Relaxed structures from a DFT study of H at the Σ13 (31-40)[0001] symmetric tilt grain boundary in hcp Ru

They can include metastable forms and reference structures, such as a clean host or a free molecule. Learned potentials proposed many of the starting structures, and made any amorphous part.

A periodic cell (1 H and 143 Ru atoms), relaxed in r2SCAN with the first 24 atoms held:
144
Lattice="8.5247 0 0 4.2623 9.7498 0 0 0 23.9904" pbc="T T T"
Ru 3.197 2.252 0.565
Ru 7.459 2.252 0.565
Ru 5.328 8.077 0.669
Ru 9.591 8.077 0.669
Ru 7.459 9.561 0.87
Ru 11.722 9.561 0.87
Ru 5.328 5.434 0.982
Ru 9.591 5.434 0.982
Ru 3.197 6.902 1.822
Ru 7.459 6.902 1.822
Ru 5.328 2.799 1.96
Ru 9.591 2.799 1.96
Ru 5.328 7.674 22.031
Ru 9.591 7.674 22.031
Ru 3.197 2.027 22.169
Ru 7.459 2.027 22.169
Ru 1.066 0.559 23.008
Ru 5.328 0.559 23.008
Ru 3.197 4.686 23.12
Ru 7.459 4.686 23.12
Ru 5.328 3.202 23.321
Ru 9.591 3.202 23.321
Ru 3.197 7.127 23.426
Ru 7.459 7.127 23.426
Ru 3.196 4.309 2.231
Ru 7.46 4.309 2.232
Ru 1.066 0.184 2.494
Ru 5.328 0.184 2.492
Ru 3.197 1.63 3.048
Ru 7.462 1.63 3.048
Ru 5.328 7.274 3.246
Ru 9.591 7.272 3.249
Ru 7.461 8.781 3.59
Ru 11.722 8.782 3.59
Ru 5.329 4.669 3.761
Ru 9.591 4.669 3.766
Ru 3.196 6.136 4.335
Ru 7.462 6.135 4.335
Ru 5.329 2.033 4.543
Ru 1.066 2.03 4.551
Ru 3.193 3.536 4.888
Ru 7.465 3.536 4.887
Ru 5.33 9.171 5.091
Ru 9.592 9.169 5.093
Ru 3.196 0.9 5.639
Ru 7.462 0.9 5.639
Ru 5.329 6.533 5.841
Ru 9.591 6.526 5.842
Ru 7.457 8.041 6.198
Ru 11.727 8.041 6.197
Ru 5.33 3.923 6.39
Ru 9.592 3.909 6.442
Ru 3.196 5.396 6.944
Ru 7.461 5.396 6.944
Ru 1.067 1.288 7.17
Ru 5.33 1.287 7.156
Ru 3.197 2.788 7.487
Ru 7.462 2.788 7.487
Ru 9.592 8.44 7.691
Ru 5.329 8.456 7.715
Ru 3.195 0.162 8.27
Ru 7.465 0.161 8.27
Ru 5.33 5.778 8.44
Ru 9.592 5.763 8.463
Ru 3.194 7.292 8.778
Ru 7.467 7.291 8.777
Ru 5.33 3.202 8.967
Ru 9.592 3.166 9.055
Ru 3.182 4.624 9.566
Ru 7.478 4.624 9.566
Ru 1.068 0.509 9.845
Ru 5.33 0.535 9.795
Ru 3.195 2.027 10.097
Ru 7.465 2.026 10.095
Ru 5.33 7.661 10.176
Ru 9.592 7.675 10.176
Ru 7.468 9.144 11.045
Ru 11.715 9.144 11.044
Ru 5.331 5.066 11.188
Ru 9.592 4.878 11.301
Ru 3.168 6.51 11.337
Ru 7.491 6.511 11.337
Ru 5.331 2.611 11.409
H 9.558 3.209 11.759
Ru 5.33 7.496 12.548
Ru 9.593 7.539 12.549
Ru 3.208 1.686 12.592
Ru 7.455 1.687 12.593
Ru 1.068 0.209 12.805
Ru 5.332 0.243 12.852
Ru 3.24 4.364 12.993
Ru 7.42 4.366 12.994
Ru 9.593 2.903 13.562
Ru 5.33 2.868 13.798
Ru 3.196 6.981 13.948
Ru 7.465 6.981 13.948
Ru 5.33 5.464 14.215
Ru 9.592 5.456 14.173
Ru 7.456 9.578 14.462
Ru 11.728 9.579 14.463
Ru 5.33 8.137 15.016
Ru 9.592 8.13 15.035
Ru 3.186 2.481 15.165
Ru 7.473 2.481 15.166
Ru 1.067 0.989 15.494
Ru 5.329 0.984 15.547
Ru 3.193 5.082 15.717
Ru 7.466 5.082 15.718
Ru 9.592 3.597 16.221
Ru 5.33 3.604 16.289
Ru 7.46 7.719 16.509
Ru 11.724 7.719 16.509
Ru 5.329 6.208 16.843
Ru 9.591 6.208 16.845
Ru 3.189 0.584 17.04
Ru 7.469 0.584 17.041
Ru 5.329 8.844 17.596
Ru 9.592 8.842 17.602
Ru 3.191 3.205 17.776
Ru 7.468 3.205 17.776
Ru 1.067 1.702 18.139
Ru 5.329 1.701 18.15
Ru 3.199 5.813 18.356
Ru 7.46 5.814 18.356
Ru 5.33 4.326 18.895
Ru 9.592 4.325 18.881
Ru 7.46 8.444 19.117
Ru 11.723 8.444 19.117
Ru 5.329 6.945 19.448
Ru 9.591 6.94 19.446
Ru 7.462 1.292 19.65
Ru 3.196 1.292 19.65
Ru 5.329 9.568 20.236
Ru 9.591 9.569 20.24
Ru 3.197 3.924 20.394
Ru 7.462 3.924 20.395
Ru 1.066 2.422 20.737
Ru 5.329 2.422 20.742
Ru 3.196 6.521 20.939
Ru 7.461 6.522 20.939
Ru 5.328 5.068 21.497
Ru 9.591 5.067 21.495
Ru 7.46 9.191 21.767
Ru 11.723 9.191 21.768

A periodic cell (1 H and 144 Ru atoms), relaxed in r2SCAN with the first 24 atoms held:
145
Lattice="8.5247 0 0 4.2623 9.7498 0 0 0 23.9904" pbc="T T T"
Ru 3.197 2.252 0.565
Ru 7.459 2.252 0.565
Ru 5.328 8.077 0.669
Ru 9.591 8.077 0.669
Ru 7.459 9.561 0.87
Ru 11.722 9.561 0.87
Ru 5.328 5.434 0.982
Ru 9.591 5.434 0.982
Ru 3.197 6.902 1.822
Ru 7.459 6.902 1.822
Ru 5.328 2.799 1.96
Ru 9.591 2.799 1.96
Ru 5.328 7.674 22.031
Ru 9.591 7.674 22.031
Ru 3.197 2.027 22.169
Ru 7.459 2.027 22.169
Ru 1.066 0.559 23.008
Ru 5.328 0.559 23.008
Ru 3.197 4.686 23.12
Ru 7.459 4.686 23.12
Ru 5.328 3.202 23.321
Ru 9.591 3.202 23.321
Ru 3.197 7.127 23.426
Ru 7.459 7.127 23.426
Ru 3.197 4.314 2.215
Ru 7.459 4.314 2.215
Ru 1.066 0.193 2.479
Ru 5.328 0.193 2.479
Ru 3.197 1.638 3.039
Ru 7.46 1.638 3.038
Ru 5.328 7.289 3.234
Ru 9.591 7.289 3.234
Ru 7.46 8.796 3.575
Ru 11.722 8.796 3.574
Ru 5.329 4.686 3.742
Ru 9.591 4.685 3.742
Ru 3.197 6.154 4.319
Ru 7.46 6.154 4.319
Ru 1.066 2.053 4.528
Ru 5.328 2.053 4.528
Ru 3.198 3.556 4.859
Ru 7.46 3.556 4.857
Ru 5.329 9.192 5.074
Ru 9.592 9.192 5.074
Ru 3.197 0.925 5.619
Ru 7.46 0.926 5.617
Ru 5.328 6.558 5.815
Ru 9.591 6.558 5.815
Ru 7.46 8.065 6.174
Ru 11.723 8.065 6.173
Ru 5.33 3.948 6.371
Ru 9.591 3.948 6.371
Ru 3.197 5.432 6.915
Ru 7.46 5.432 6.914
Ru 1.068 1.32 7.129
Ru 5.328 1.319 7.128
Ru 3.198 2.821 7.462
Ru 7.46 2.821 7.461
Ru 5.329 8.469 7.671
Ru 9.592 8.469 7.67
Ru 3.198 0.188 8.246
Ru 7.46 0.192 8.236
Ru 5.328 5.83 8.413
Ru 9.593 5.829 8.414
Ru 7.46 7.333 8.754
Ru 11.722 7.336 8.757
Ru 5.328 3.236 8.951
Ru 9.591 3.236 8.951
Ru 3.198 4.68 9.512
Ru 7.46 4.684 9.508
Ru 1.071 0.565 9.769
Ru 5.326 0.565 9.767
Ru 3.198 2.076 10.035
Ru 7.462 2.075 10.027
Ru 5.334 7.719 10.168
Ru 9.585 7.718 10.166
Ru 7.462 9.186 11.009
Ru 11.724 9.23 10.961
Ru 5.329 5.061 11.123
Ru 9.592 5.064 11.124
Ru 3.203 6.536 11.323
Ru 7.457 6.54 11.32
Ru 5.334 2.622 11.429
Ru 9.591 2.624 11.43
H 11.573 8.094 12.397
Ru 5.364 7.492 12.565
Ru 9.546 7.491 12.565
Ru 3.199 1.666 12.663
Ru 7.461 1.677 12.669
Ru 1.063 0.192 12.856
Ru 5.333 0.199 12.854
Ru 3.196 4.314 12.986
Ru 7.458 4.311 12.986
Ru 5.327 2.84 13.82
Ru 9.591 2.841 13.82
Ru 3.201 6.939 13.977
Ru 7.458 6.941 13.967
Ru 5.33 5.428 14.221
Ru 9.59 5.429 14.22
Ru 7.459 9.549 14.476
Ru 11.722 9.559 14.499
Ru 5.33 8.107 15.043
Ru 9.588 8.107 15.044
Ru 3.197 2.454 15.234
Ru 7.459 2.456 15.234
Ru 1.068 0.951 15.576
Ru 5.325 0.95 15.576
Ru 3.197 5.053 15.747
Ru 7.459 5.058 15.748
Ru 5.329 3.589 16.32
Ru 9.59 3.589 16.32
Ru 7.459 7.691 16.531
Ru 11.722 7.693 16.531
Ru 5.327 6.189 16.861
Ru 9.591 6.189 16.861
Ru 3.196 0.552 17.075
Ru 7.459 0.555 17.075
Ru 5.329 8.821 17.622
Ru 9.59 8.82 17.622
Ru 3.197 3.187 17.815
Ru 7.459 3.187 17.817
Ru 1.066 1.681 18.175
Ru 5.327 1.681 18.175
Ru 3.197 5.797 18.372
Ru 7.46 5.798 18.372
Ru 5.329 4.314 18.916
Ru 9.591 4.314 18.917
Ru 7.46 8.428 19.133
Ru 11.722 8.429 19.134
Ru 5.328 6.926 19.462
Ru 9.591 6.925 19.462
Ru 3.197 1.276 19.671
Ru 7.459 1.276 19.671
Ru 5.329 9.558 20.249
Ru 9.591 9.558 20.249
Ru 3.197 3.919 20.416
Ru 7.46 3.919 20.416
Ru 1.066 2.412 20.756
Ru 5.328 2.412 20.756
Ru 3.197 6.512 20.952
Ru 7.459 6.511 20.952
Ru 5.328 5.067 21.511
Ru 9.59 5.067 21.511
Ru 7.46 9.189 21.776
Ru 11.722 9.189 21.776

A slab (1 H and 144 Ru atoms, net moment 2.4 μB), relaxed in r2SCAN with the first 24 atoms held:
145
Lattice="8.5247 0 0 4.2623 9.7498 0 0 0 35.93" pbc="T T F"
Ru 5.33 7.684 16.009
Ru 9.592 7.684 16.009
Ru 3.198 2.045 16.14
Ru 7.461 2.045 16.14
Ru 1.067 0.569 16.972
Ru 5.33 0.569 16.972
Ru 3.198 4.705 17.089
Ru 7.461 4.705 17.089
Ru 5.33 3.214 17.297
Ru 9.592 3.214 17.297
Ru 3.198 7.139 17.406
Ru 7.461 7.139 17.406
Ru 3.198 2.265 18.526
Ru 7.461 2.265 18.526
Ru 5.33 8.091 18.634
Ru 9.592 8.091 18.634
Ru 7.461 9.581 18.842
Ru 11.723 9.581 18.842
Ru 5.33 5.447 18.957
Ru 9.592 5.447 18.957
Ru 3.198 6.922 19.791
Ru 7.461 6.922 19.791
Ru 5.33 2.812 19.922
Ru 9.592 2.812 19.922
H 8.471 0.592 5.686
Ru 5.339 7.489 6.501
Ru 9.576 7.518 6.5
Ru 3.215 1.697 6.699
Ru 7.476 1.704 6.675
Ru 1.041 0.035 7.029
Ru 5.325 0.045 7.061
Ru 7.46 4.248 7.249
Ru 3.189 4.265 7.248
Ru 5.333 2.836 7.648
Ru 9.589 2.846 7.656
Ru 3.192 6.952 7.866
Ru 7.457 6.954 7.866
Ru 9.591 5.447 8.272
Ru 5.327 5.452 8.27
Ru 7.46 9.54 8.49
Ru 11.717 9.551 8.499
Ru 5.323 8.074 8.978
Ru 9.592 8.073 8.984
Ru 3.196 2.459 9.14
Ru 7.451 2.467 9.154
Ru 1.072 0.966 9.566
Ru 5.338 0.973 9.57
Ru 3.2 5.078 9.763
Ru 7.456 5.077 9.765
Ru 5.325 3.584 10.228
Ru 9.592 3.58 10.22
Ru 7.458 7.689 10.481
Ru 11.72 7.688 10.481
Ru 5.328 6.185 10.866
Ru 9.59 6.184 10.864
Ru 3.197 0.562 11.074
Ru 7.461 0.561 11.074
Ru 5.327 8.827 11.575
Ru 9.588 8.826 11.577
Ru 3.197 3.193 11.773
Ru 7.463 3.193 11.773
Ru 1.065 1.682 12.149
Ru 5.329 1.681 12.152
Ru 3.197 5.81 12.368
Ru 7.459 5.811 12.366
Ru 5.328 4.323 12.872
Ru 9.59 4.324 12.874
Ru 7.459 8.441 13.091
Ru 11.722 8.441 13.091
Ru 5.329 6.936 13.441
Ru 9.591 6.936 13.44
Ru 3.197 1.293 13.646
Ru 7.46 1.294 13.649
Ru 5.329 9.572 14.222
Ru 9.591 9.572 14.222
Ru 3.197 3.931 14.375
Ru 7.46 3.932 14.375
Ru 1.067 2.424 14.729
Ru 5.329 2.424 14.73
Ru 3.198 6.528 14.931
Ru 7.46 6.528 14.93
Ru 5.329 5.077 15.479
Ru 9.591 5.077 15.479
Ru 7.461 9.199 15.752
Ru 11.723 9.199 15.752
Ru 3.198 4.327 20.178
Ru 7.461 4.327 20.178
Ru 1.067 0.204 20.452
Ru 5.329 0.205 20.453
Ru 3.198 1.655 21.001
Ru 7.46 1.655 21.001
Ru 5.33 7.302 21.201
Ru 9.592 7.302 21.202
Ru 7.46 8.809 21.555
Ru 11.722 8.809 21.555
Ru 5.329 4.699 21.71
Ru 9.591 4.699 21.71
Ru 3.198 6.171 22.283
Ru 7.46 6.171 22.283
Ru 1.067 2.064 22.491
Ru 5.329 2.064 22.491
Ru 3.198 3.568 22.841
Ru 7.46 3.568 22.841
Ru 5.329 9.2 23.059
Ru 9.591 9.2 23.059
Ru 3.198 0.937 23.565
Ru 7.46 0.937 23.564
Ru 5.329 6.56 23.779
Ru 9.592 6.56 23.779
Ru 7.46 8.07 24.16
Ru 11.722 8.07 24.16
Ru 5.329 3.954 24.354
Ru 9.591 3.954 24.354
Ru 3.198 5.44 24.853
Ru 7.46 5.44 24.853
Ru 1.067 1.313 25.067
Ru 5.329 1.313 25.067
Ru 3.198 2.816 25.449
Ru 7.46 2.816 25.449
Ru 5.329 8.462 25.708
Ru 9.591 8.462 25.708
Ru 3.198 0.206 26.168
Ru 7.461 0.206 26.168
Ru 5.329 5.846 26.363
Ru 9.591 5.846 26.363
Ru 7.46 7.339 26.79
Ru 11.723 7.339 26.79
Ru 5.329 3.2 26.95
Ru 9.591 3.2 26.95
Ru 3.197 4.67 27.437
Ru 7.46 4.67 27.437
Ru 1.067 0.572 27.659
Ru 5.329 0.572 27.659
Ru 3.196 2.08 28.07
Ru 7.459 2.08 28.07
Ru 5.329 7.712 28.283
Ru 9.591 7.712 28.283
Ru 7.46 9.136 28.685
Ru 11.722 9.136 28.685
Ru 5.329 4.927 28.872
Ru 9.591 4.927 28.872
Ru 3.197 6.566 29.232
Ru 7.46 6.566 29.232
Ru 5.328 2.65 29.432
Ru 9.591 2.65 29.432

A slab (1 H and 144 Ru atoms, net moment 2.3 μB), relaxed in r2SCAN with the first 24 atoms held:
145
Lattice="8.5247 0 0 4.2623 9.7498 0 0 0 35.93" pbc="T T F"
Ru 5.33 7.684 16.009
Ru 9.592 7.684 16.009
Ru 3.198 2.045 16.14
Ru 7.461 2.045 16.14
Ru 1.067 0.569 16.972
Ru 5.33 0.569 16.972
Ru 3.198 4.705 17.089
Ru 7.461 4.705 17.089
Ru 5.33 3.214 17.297
Ru 9.592 3.214 17.297
Ru 3.198 7.139 17.406
Ru 7.461 7.139 17.406
Ru 3.198 2.265 18.526
Ru 7.461 2.265 18.526
Ru 5.33 8.091 18.634
Ru 9.592 8.091 18.634
Ru 7.461 9.581 18.842
Ru 11.723 9.581 18.842
Ru 5.33 5.447 18.957
Ru 9.592 5.447 18.957
Ru 3.198 6.922 19.791
Ru 7.461 6.922 19.791
Ru 5.33 2.812 19.922
Ru 9.592 2.812 19.922
Ru 5.328 7.522 6.499
Ru 9.591 7.522 6.499
Ru 3.197 1.688 6.699
Ru 7.46 1.688 6.699
Ru 1.067 0.05 7.059
Ru 5.329 0.05 7.059
Ru 3.198 4.258 7.246
Ru 7.46 4.258 7.246
Ru 5.329 2.835 7.648
Ru 9.591 2.835 7.648
Ru 3.196 6.953 7.861
Ru 7.459 6.953 7.861
Ru 5.33 5.445 8.272
Ru 9.592 5.445 8.272
Ru 7.46 9.543 8.494
Ru 11.722 9.543 8.494
Ru 5.329 8.072 8.981
Ru 9.591 8.072 8.981
Ru 3.198 2.462 9.141
Ru 7.46 2.462 9.141
Ru 1.067 0.969 9.568
Ru 5.329 0.969 9.568
Ru 3.198 5.079 9.763
Ru 7.461 5.079 9.763
Ru 5.329 3.585 10.223
Ru 9.591 3.585 10.223
Ru 7.46 7.689 10.482
Ru 11.723 7.689 10.482
Ru 5.33 6.186 10.864
Ru 9.592 6.186 10.864
Ru 3.198 0.563 11.078
Ru 7.46 0.563 11.078
Ru 5.329 8.827 11.577
Ru 9.591 8.827 11.577
Ru 3.198 3.193 11.771
Ru 7.46 3.193 11.771
Ru 1.067 1.683 12.152
Ru 5.329 1.683 12.152
Ru 3.198 5.81 12.366
Ru 7.46 5.81 12.367
Ru 5.329 4.322 12.872
Ru 9.591 4.322 12.872
Ru 7.46 8.441 13.09
Ru 11.722 8.441 13.09
Ru 5.329 6.936 13.441
Ru 9.592 6.936 13.441
Ru 3.198 1.294 13.648
Ru 7.46 1.294 13.648
Ru 5.329 9.572 14.221
Ru 9.592 9.572 14.221
Ru 3.198 3.932 14.377
Ru 7.46 3.932 14.376
Ru 1.067 2.425 14.729
Ru 5.33 2.425 14.729
Ru 3.198 6.528 14.93
Ru 7.46 6.528 14.93
Ru 5.33 5.077 15.479
Ru 9.591 5.077 15.479
Ru 7.461 9.199 15.752
Ru 11.723 9.199 15.752
Ru 3.198 4.327 20.177
Ru 7.46 4.327 20.178
Ru 1.068 0.205 20.452
Ru 5.329 0.205 20.453
Ru 3.198 1.656 21.001
Ru 7.46 1.655 21.002
Ru 5.33 7.302 21.202
Ru 9.592 7.302 21.202
Ru 7.46 8.809 21.554
Ru 11.722 8.809 21.552
Ru 5.329 4.7 21.71
Ru 9.591 4.7 21.71
Ru 3.198 6.171 22.283
Ru 7.46 6.172 22.284
Ru 1.068 2.064 22.489
Ru 5.329 2.064 22.489
Ru 3.198 3.568 22.84
Ru 7.46 3.569 22.839
Ru 5.328 9.199 23.058
Ru 9.592 9.199 23.059
Ru 3.198 0.936 23.563
Ru 7.46 0.94 23.559
Ru 5.329 6.56 23.779
Ru 9.592 6.56 23.78
Ru 7.46 8.069 24.163
Ru 11.723 8.069 24.165
Ru 5.329 3.955 24.354
Ru 9.591 3.955 24.355
Ru 3.198 5.447 24.856
Ru 7.46 5.441 24.855
Ru 1.069 1.311 25.064
Ru 5.328 1.312 25.064
Ru 3.198 2.812 25.446
Ru 7.46 2.813 25.451
Ru 5.321 8.462 25.711
Ru 9.599 8.462 25.711
Ru 7.461 0.217 26.147
Ru 3.198 0.206 26.167
Ru 5.326 5.845 26.364
Ru 9.595 5.845 26.364
Ru 7.46 7.339 26.789
Ru 11.723 7.338 26.817
Ru 5.333 3.197 26.95
Ru 9.587 3.197 26.95
Ru 3.197 4.656 27.413
Ru 7.46 4.67 27.446
Ru 1.057 0.568 27.656
Ru 5.34 0.568 27.656
Ru 3.197 2.076 28.065
Ru 7.459 2.084 28.072
Ru 5.336 7.709 28.282
Ru 9.583 7.709 28.282
Ru 7.46 9.137 28.68
Ru 11.722 9.134 28.72
Ru 5.303 4.926 28.869
Ru 9.616 4.926 28.869
Ru 7.46 6.565 29.231
Ru 3.198 6.583 29.257
Ru 5.321 2.649 29.43
Ru 9.598 2.649 29.43
H 11.719 8.104 30.2

A slab (1 H and 143 Ru atoms, net moment 3.7 μB), relaxed in r2SCAN with the first 24 atoms held:
144
Lattice="8.5247 0 0 4.2623 9.7498 0 0 0 35.93" pbc="T T F"
Ru 5.33 7.684 16.009
Ru 9.592 7.684 16.009
Ru 3.198 2.045 16.14
Ru 7.461 2.045 16.14
Ru 1.067 0.569 16.972
Ru 5.33 0.569 16.972
Ru 3.198 4.705 17.089
Ru 7.461 4.705 17.089
Ru 5.33 3.214 17.297
Ru 9.592 3.214 17.297
Ru 3.198 7.139 17.406
Ru 7.461 7.139 17.406
Ru 3.198 2.265 18.526
Ru 7.461 2.265 18.526
Ru 5.33 8.091 18.634
Ru 9.592 8.091 18.634
Ru 7.461 9.581 18.842
Ru 11.723 9.581 18.842
Ru 5.33 5.447 18.957
Ru 9.592 5.447 18.957
Ru 3.198 6.922 19.791
Ru 7.461 6.922 19.791
Ru 5.33 2.812 19.922
Ru 9.592 2.812 19.922
Ru 5.328 7.522 6.499
Ru 9.591 7.522 6.499
Ru 3.197 1.688 6.699
Ru 7.46 1.688 6.699
Ru 1.067 0.05 7.059
Ru 5.329 0.05 7.059
Ru 3.198 4.258 7.246
Ru 7.46 4.258 7.246
Ru 5.329 2.834 7.649
Ru 9.591 2.835 7.648
Ru 3.196 6.953 7.861
Ru 7.459 6.953 7.861
Ru 5.329 5.445 8.272
Ru 9.592 5.445 8.272
Ru 7.46 9.543 8.494
Ru 11.722 9.543 8.494
Ru 5.329 8.072 8.981
Ru 9.591 8.072 8.981
Ru 3.198 2.462 9.141
Ru 7.46 2.462 9.141
Ru 1.067 0.969 9.568
Ru 5.329 0.969 9.569
Ru 3.198 5.079 9.763
Ru 7.461 5.079 9.763
Ru 5.329 3.585 10.224
Ru 9.591 3.585 10.224
Ru 7.46 7.689 10.482
Ru 11.723 7.689 10.482
Ru 5.33 6.186 10.864
Ru 9.592 6.186 10.864
Ru 3.198 0.563 11.078
Ru 7.46 0.563 11.078
Ru 5.329 8.827 11.577
Ru 9.591 8.827 11.577
Ru 3.198 3.193 11.771
Ru 7.46 3.193 11.772
Ru 1.067 1.683 12.152
Ru 5.329 1.683 12.152
Ru 3.198 5.81 12.366
Ru 7.46 5.81 12.366
Ru 5.329 4.322 12.872
Ru 9.591 4.322 12.872
Ru 7.46 8.441 13.09
Ru 11.722 8.441 13.09
Ru 5.329 6.936 13.441
Ru 9.592 6.936 13.441
Ru 3.198 1.294 13.648
Ru 7.46 1.294 13.648
Ru 5.329 9.572 14.221
Ru 9.592 9.572 14.221
Ru 3.198 3.932 14.377
Ru 7.46 3.932 14.377
Ru 1.067 2.425 14.729
Ru 5.33 2.425 14.73
Ru 3.198 6.528 14.93
Ru 7.46 6.528 14.93
Ru 5.329 5.077 15.479
Ru 9.592 5.077 15.479
Ru 7.461 9.199 15.752
Ru 11.723 9.199 15.752
Ru 3.197 4.327 20.182
Ru 7.461 4.327 20.182
Ru 1.067 0.205 20.451
Ru 5.329 0.206 20.453
Ru 3.198 1.656 21.001
Ru 7.46 1.656 21
Ru 5.329 7.302 21.203
Ru 9.592 7.298 21.2
Ru 7.461 8.809 21.553
Ru 11.721 8.809 21.553
Ru 5.329 4.697 21.711
Ru 9.592 4.696 21.72
Ru 3.197 6.167 22.282
Ru 7.461 6.168 22.284
Ru 1.067 2.064 22.491
Ru 5.33 2.065 22.489
Ru 3.195 3.567 22.846
Ru 7.463 3.568 22.845
Ru 5.328 9.2 23.053
Ru 9.591 9.196 23.062
Ru 3.196 0.938 23.559
Ru 7.462 0.938 23.558
Ru 5.328 6.562 23.778
Ru 9.592 6.56 23.77
Ru 7.456 8.068 24.157
Ru 11.725 8.068 24.157
Ru 9.591 3.942 24.385
Ru 5.328 3.955 24.358
Ru 7.464 5.44 24.847
Ru 3.196 5.44 24.852
Ru 1.067 1.314 25.075
Ru 5.327 1.315 25.059
Ru 3.194 2.816 25.467
Ru 7.466 2.818 25.466
Ru 5.328 8.475 25.712
Ru 9.592 8.454 25.7
Ru 3.205 0.203 26.149
Ru 7.452 0.209 26.148
Ru 5.328 5.835 26.355
Ru 9.593 5.831 26.384
Ru 7.455 7.325 26.787
Ru 11.726 7.33 26.786
Ru 5.327 3.211 26.95
Ru 9.577 3.201 26.99
Ru 3.216 4.678 27.43
Ru 7.454 4.672 27.42
Ru 1.063 0.573 27.65
Ru 5.329 0.551 27.648
Ru 7.408 2.052 28.038
Ru 3.239 2.055 28.051
Ru 5.326 7.731 28.265
Ru 9.589 7.681 28.286
H 2.11 3.503 28.677
Ru 7.47 9.153 28.651
Ru 11.72 9.156 28.652
Ru 5.349 4.942 28.893
Ru 9.564 5.086 28.861
Ru 3.252 6.601 29.245
Ru 7.413 6.59 29.247
Ru 5.352 2.624 29.429

A slab (1 H and 144 Ru atoms, net moment 2.6 μB), relaxed in r2SCAN with the first 24 atoms held:
145
Lattice="8.5247 0 0 4.2623 9.7498 0 0 0 35.93" pbc="T T F"
Ru 5.33 7.684 16.009
Ru 9.592 7.684 16.009
Ru 3.198 2.045 16.14
Ru 7.461 2.045 16.14
Ru 1.067 0.569 16.972
Ru 5.33 0.569 16.972
Ru 3.198 4.705 17.089
Ru 7.461 4.705 17.089
Ru 5.33 3.214 17.297
Ru 9.592 3.214 17.297
Ru 3.198 7.139 17.406
Ru 7.461 7.139 17.406
Ru 3.198 2.265 18.526
Ru 7.461 2.265 18.526
Ru 5.33 8.091 18.634
Ru 9.592 8.091 18.634
Ru 7.461 9.581 18.842
Ru 11.723 9.581 18.842
Ru 5.33 5.447 18.957
Ru 9.592 5.447 18.957
Ru 3.198 6.922 19.791
Ru 7.461 6.922 19.791
Ru 5.33 2.812 19.922
Ru 9.592 2.812 19.922
Ru 5.328 7.522 6.499
Ru 9.591 7.522 6.499
Ru 3.197 1.688 6.699
Ru 7.46 1.688 6.699
Ru 1.067 0.05 7.059
Ru 5.329 0.05 7.059
Ru 3.198 4.258 7.246
Ru 7.46 4.258 7.246
Ru 5.329 2.834 7.648
Ru 9.591 2.834 7.648
Ru 3.196 6.953 7.861
Ru 7.459 6.953 7.861
Ru 5.33 5.445 8.272
Ru 9.592 5.445 8.272
Ru 7.46 9.542 8.494
Ru 11.722 9.542 8.494
Ru 5.329 8.072 8.981
Ru 9.591 8.072 8.981
Ru 3.198 2.462 9.141
Ru 7.46 2.462 9.141
Ru 1.067 0.969 9.569
Ru 5.329 0.969 9.569
Ru 3.198 5.079 9.763
Ru 7.461 5.079 9.763
Ru 5.329 3.585 10.224
Ru 9.591 3.585 10.223
Ru 7.46 7.689 10.482
Ru 11.723 7.688 10.482
Ru 5.33 6.185 10.864
Ru 9.592 6.185 10.864
Ru 3.198 0.563 11.078
Ru 7.46 0.563 11.078
Ru 5.329 8.827 11.577
Ru 9.591 8.827 11.577
Ru 3.198 3.193 11.771
Ru 7.46 3.193 11.771
Ru 1.067 1.683 12.152
Ru 5.329 1.683 12.152
Ru 3.198 5.81 12.367
Ru 7.46 5.81 12.367
Ru 5.329 4.322 12.872
Ru 9.591 4.322 12.872
Ru 7.46 8.441 13.09
Ru 11.722 8.441 13.09
Ru 5.329 6.936 13.441
Ru 9.592 6.936 13.441
Ru 3.198 1.294 13.648
Ru 7.46 1.294 13.648
Ru 5.329 9.572 14.221
Ru 9.592 9.572 14.221
Ru 3.198 3.932 14.377
Ru 7.46 3.932 14.377
Ru 1.067 2.425 14.729
Ru 5.33 2.425 14.729
Ru 3.198 6.528 14.93
Ru 7.46 6.528 14.93
Ru 5.329 5.077 15.479
Ru 9.592 5.077 15.479
Ru 7.46 9.199 15.752
Ru 11.723 9.199 15.752
Ru 3.198 4.326 20.178
Ru 7.46 4.326 20.18
Ru 1.067 0.205 20.453
Ru 5.329 0.205 20.453
Ru 3.198 1.656 21.001
Ru 7.461 1.655 21.001
Ru 5.33 7.301 21.201
Ru 9.592 7.301 21.202
Ru 7.46 8.809 21.554
Ru 11.723 8.809 21.554
Ru 5.329 4.699 21.71
Ru 9.592 4.699 21.71
Ru 3.198 6.171 22.282
Ru 7.46 6.17 22.282
Ru 1.066 2.062 22.491
Ru 5.33 2.062 22.491
Ru 3.198 3.567 22.841
Ru 7.46 3.568 22.842
Ru 5.329 9.2 23.058
Ru 9.591 9.2 23.058
Ru 3.198 0.937 23.566
Ru 7.46 0.935 23.571
Ru 5.33 6.56 23.778
Ru 9.591 6.561 23.778
Ru 7.46 8.071 24.16
Ru 11.723 8.073 24.16
Ru 5.328 3.954 24.356
Ru 9.592 3.954 24.355
Ru 3.198 5.441 24.854
Ru 7.46 5.441 24.852
Ru 1.065 1.314 25.07
Ru 5.332 1.314 25.07
Ru 3.198 2.816 25.446
Ru 7.46 2.82 25.449
Ru 5.325 8.463 25.708
Ru 9.596 8.463 25.708
Ru 3.199 0.208 26.166
Ru 7.461 0.21 26.18
Ru 5.334 5.845 26.358
Ru 9.587 5.845 26.358
Ru 7.46 7.341 26.791
Ru 11.723 7.324 26.775
Ru 5.338 3.194 26.954
Ru 9.581 3.194 26.953
Ru 3.198 4.668 27.422
Ru 7.46 4.677 27.438
Ru 1.077 0.565 27.653
Ru 5.32 0.566 27.654
Ru 3.197 2.086 28.065
Ru 7.459 2.082 28.116
Ru 5.325 7.707 28.278
Ru 9.595 7.708 28.278
Ru 7.46 9.13 28.682
Ru 11.723 9.124 28.723
Ru 5.319 4.938 28.869
Ru 9.601 4.938 28.869
Ru 3.197 6.567 29.228
Ru 7.46 6.566 29.231
Ru 5.269 2.68 29.445
Ru 9.65 2.68 29.445
H 7.472 1.05 29.535
